Relaxed crystal structures

ScGaN2 (P3m1), relaxed in r2SCAN:
{"group": "P3m1", "cell": {"a": 3.182, "c": 104.032}, "sites": [["N", "1c", "2/3", "1/3", 0], ["Ga", "1b", "1/3", "2/3", 0.0075], ["N", "1b", "1/3", "2/3", 0.026], ["Ga", "1a", 0, 0, 0.0325], ["N", "1a", 0, 0, 0.051], ["Ga", "1b", "1/3", "2/3", 0.0574], ["N", "1b", "1/3", "2/3", 0.076], ["Ga", "1a", 0, 0, 0.0824], ["N", "1a", 0, 0, 0.101], ["Ga", "1b", "1/3", "2/3", 0.1074], ["N", "1b", "1/3", "2/3", 0.126], ["Ga", "1a", 0, 0, 0.1323], ["N", "1a", 0, 0, 0.1509], ["Ga", "1b", "1/3", "2/3", 0.1573], ["N", "1b", "1/3", "2/3", 0.1759], ["Ga", "1a", 0, 0, 0.1822], ["N", "1a", 0, 0, 0.2008], ["Ga", "1b", "1/3", "2/3", 0.2072], ["N", "1b", "1/3", "2/3", 0.2258], ["Ga", "1a", 0, 0, 0.2321], ["N", "1a", 0, 0, 0.2508], ["Ga", "1b", "1/3", "2/3", 0.2571], ["N", "1b", "1/3", "2/3", 0.2757], ["Ga", "1a", 0, 0, 0.282], ["N", "1a", 0, 0, 0.3007], ["Ga", "1b", "1/3", "2/3", 0.307], ["N", "1b", "1/3", "2/3", 0.3256], ["Ga", "1a", 0, 0, 0.3319], ["N", "1a", 0, 0, 0.3506], ["Ga", "1b", "1/3", "2/3", 0.3569], ["N", "1b", "1/3", "2/3", 0.3755], ["Ga", "1a", 0, 0, 0.3818], ["N", "1a", 0, 0, 0.4005], ["Ga", "1b", "1/3", "2/3", 0.4068], ["N", "1b", "1/3", "2/3", 0.4254], ["Ga", "1a", 0, 0, 0.4317], ["N", "1a", 0, 0, 0.4504], ["Ga", "1b", "1/3", "2/3", 0.4567], ["N", "1b", "1/3", "2/3", 0.4753], ["Ga", "1a", 0, 0, 0.4819], ["N", "1a", 0, 0, 0.5001], ["Sc", "1c", "2/3", "1/3", 0.5103], ["N", "1b", "1/3", "2/3", 0.5241], ["Sc", "1a", 0, 0, 0.5358], ["N", "1c", "2/3", "1/3", 0.5488], ["Sc", "1b", "1/3", "2/3", 0.5609], ["N", "1a", 0, 0, 0.5737], ["Sc", "1c", "2/3", "1/3", 0.5858], ["N", "1b", "1/3", "2/3", 0.5986], ["Sc", "1a", 0, 0, 0.6108], ["N", "1c", "2/3", "1/3", 0.6236], ["Sc", "1b", "1/3", "2/3", 0.6358], ["N", "1a", 0, 0, 0.6485], ["Sc", "1c", "2/3", "1/3", 0.6607], ["N", "1b", "1/3", "2/3", 0.6735], ["Sc", "1a", 0, 0, 0.6857], ["N", "1c", "2/3", "1/3", 0.6984], ["Sc", "1b", "1/3", "2/3", 0.7107], ["N", "1a", 0, 0, 0.7234], ["Sc", "1c", "2/3", "1/3", 0.7356], ["N", "1b", "1/3", "2/3", 0.7483], ["Sc", "1a", 0, 0, 0.7606], ["N", "1c", "2/3", "1/3", 0.7733], ["Sc", "1b", "1/3", "2/3", 0.7855], ["N", "1a", 0, 0, 0.7983], ["Sc", "1c", "2/3", "1/3", 0.8105], ["N", "1b", "1/3", "2/3", 0.8232], ["Sc", "1a", 0, 0, 0.8354], ["N", "1c", "2/3", "1/3", 0.8482], ["Sc", "1b", "1/3", "2/3", 0.8604], ["N", "1a", 0, 0, 0.8732], ["Sc", "1c", "2/3", "1/3", 0.8853], ["N", "1b", "1/3", "2/3", 0.8981], ["Sc", "1a", 0, 0, 0.9103], ["N", "1c", "2/3", "1/3", 0.9231], ["Sc", "1b", "1/3", "2/3", 0.9351], ["N", "1a", 0, 0, 0.9482], ["Sc", "1c", "2/3", "1/3", 0.9598], ["N", "1b", "1/3", "2/3", 0.9736], ["Sc", "1a", 0, 0, 0.9843]]}

ScGaN2 (Pmn21), relaxed in r2SCAN:
{"group": "Pmn2_1", "cell": {"a": 3.177, "b": 63.752, "c": 4.515}, "sites": [["Sc", "2a", 0.5, 0.0125, 0], ["N", "2a", 0.5, 0.0125, 0.5], ["Sc", "2a", 0, 0.0374, 0.5], ["N", "2a", 0, 0.0374, 0], ["Sc", "2a", 0.5, 0.0623, 0], ["N", "2a", 0.5, 0.0624, 0.5], ["Sc", "2a", 0, 0.0872, 0.5], ["N", "2a", 0, 0.0872, 0], ["Sc", "2a", 0.5, 0.1122, 0.0001], ["N", "2a", 0.5, 0.1123, 0.5], ["Sc", "2a", 0, 0.137, 0.5001], ["N", "2a", 0, 0.137, -0.0001], ["Sc", "2a", 0.5, 0.1622, 0.0004], ["N", "2a", 0.5, 0.1622, 0.4998], ["Sc", "2a", 0, 0.1867, 0.5016], ["N", "2a", 0, 0.1867, -0.0008], ["Sc", "2a", 0.5, 0.2123, 0.0046], ["N", "2a", 0.5, 0.2123, 0.4983], ["Sc", "2a", 0, 0.236, 0.5188], ["N", "2a", 0, 0.2352, -0.0217], ["Ga", "2a", 0, 0.2641, 0.0999], ["N", "2a", 0.5, 0.2626, 0.3753], ["Ga", "2a", 0.5, 0.2879, 0.6067], ["N", "2a", 0, 0.2886, 0.858], ["Ga", "2a", 0, 0.3133, 0.1119], ["N", "2a", 0.5, 0.3131, 0.361], ["Ga", "2a", 0.5, 0.338, 0.6112], ["N", "2a", 0, 0.3381, 0.861], ["Ga", "2a", 0, 0.363, 0.1113], ["N", "2a", 0.5, 0.363, 0.3612], ["Ga", "2a", 0.5, 0.3879, 0.6112], ["N", "2a", 0, 0.3879, 0.8612], ["Ga", "2a", 0, 0.4128, 0.1113], ["N", "2a", 0.5, 0.4128, 0.3612], ["Ga", "2a", 0.5, 0.4377, 0.6113], ["N", "2a", 0, 0.4377, 0.8612], ["Ga", "2a", 0, 0.4626, 0.1113], ["N", "2a", 0.5, 0.4626, 0.3612], ["Ga", "2a", 0.5, 0.4875, 0.6113], ["N", "2a", 0, 0.4875, 0.8612]]}

ScGaN2 (Pnma), relaxed in r2SCAN:
{"group": "Pnma", "cell": {"a": 5.527, "b": 3.179, "c": 10.347}, "sites": [["Ga", "4c", 0.5632, 0.25, 0.2893], ["N", "4c", 0.9003, 0.25, 0.3749], ["N", "4c", 0.4289, 0.75, 0.3833], ["Sc", "4c", 0.7596, 0.75, 0.5024]]}

ScGaN2 (P2/m), relaxed in r2SCAN:
{"group": "P2/m", "cell": {"a": 5.697, "b": 3.141, "c": 5.224, "beta": 93.66}, "sites": [["Sc", "1a", 0, 0, 0], ["Sc", "1e", 0.5, 0.5, 0], ["Ga", "2m", 0.7178, 0, 0.4212], ["N", "2m", 0.3661, 0, 0.2391], ["N", "2n", 0.8389, 0.5, 0.238]]}

ScGaN2 (R-3m), relaxed in r2SCAN:
{"group": "R-3m", "cell": {"a": 3.111, "c": 14.837}, "sites": [["Sc", "3a", 0, 0, 0], ["Ga", "3b", 0, 0, 0.5], ["N", "6c", 0, 0, 0.2465]]}

ScGaN2 (Pmn21), relaxed in r2SCAN:
{"group": "Pmn2_1", "cell": {"a": 3.168, "b": 19.197, "c": 4.563}, "sites": [["Sc", "2a", 0, 0.0401, 0.5016], ["N", "2a", 0, 0.0401, -0.0023], ["Sc", "2a", 0.5, 0.1257, 0.0048], ["N", "2a", 0.5, 0.1255, 0.4966], ["Sc", "2a", 0, 0.2038, 0.5196], ["N", "2a", 0, 0.2011, -0.0249], ["Ga", "2a", 0, 0.2964, 0.1001], ["N", "2a", 0.5, 0.2916, 0.3736], ["Ga", "2a", 0.5, 0.3751, 0.6061], ["N", "2a", 0, 0.3773, 0.857], ["Ga", "2a", 0, 0.4594, 0.1108], ["N", "2a", 0.5, 0.4586, 0.3596]]}

ScGaN2 (Pmn21), relaxed in r2SCAN:
{"group": "Pmn2_1", "cell": {"a": 3.174, "b": 38.303, "c": 4.527}, "sites": [["Sc", "2a", 0, 0.0209, 0], ["Sc", "2a", 0, 0.1039, 0.0004], ["Sc", "2a", 0, 0.1874, 0.0047], ["Sc", "2a", 0, 0.7732, 0.0192], ["Sc", "2a", 0, 0.8553, 0.0016], ["Sc", "2a", 0, 0.938, 0.0001], ["Ga", "2a", 0, 0.3129, 0.6066], ["Ga", "2a", 0, 0.3964, 0.6109], ["Ga", "2a", 0, 0.4793, 0.6109], ["Ga", "2a", 0, 0.5621, 0.6109], ["Ga", "2a", 0, 0.6448, 0.6117], ["Ga", "2a", 0, 0.7266, 0.6], ["N", "2a", 0, 0.0209, 0.4999], ["N", "2a", 0, 0.104, 0.4997], ["N", "2a", 0, 0.1873, 0.4981], ["N", "2a", 0, 0.2709, 0.375], ["N", "2a", 0, 0.355, 0.3608], ["N", "2a", 0, 0.4378, 0.3609], ["N", "2a", 0, 0.5207, 0.3608], ["N", "2a", 0, 0.6035, 0.3607], ["N", "2a", 0, 0.6859, 0.3579], ["N", "2a", 0, 0.7746, 0.4775], ["N", "2a", 0, 0.8553, 0.4991], ["N", "2a", 0, 0.938, 0.4998]]}
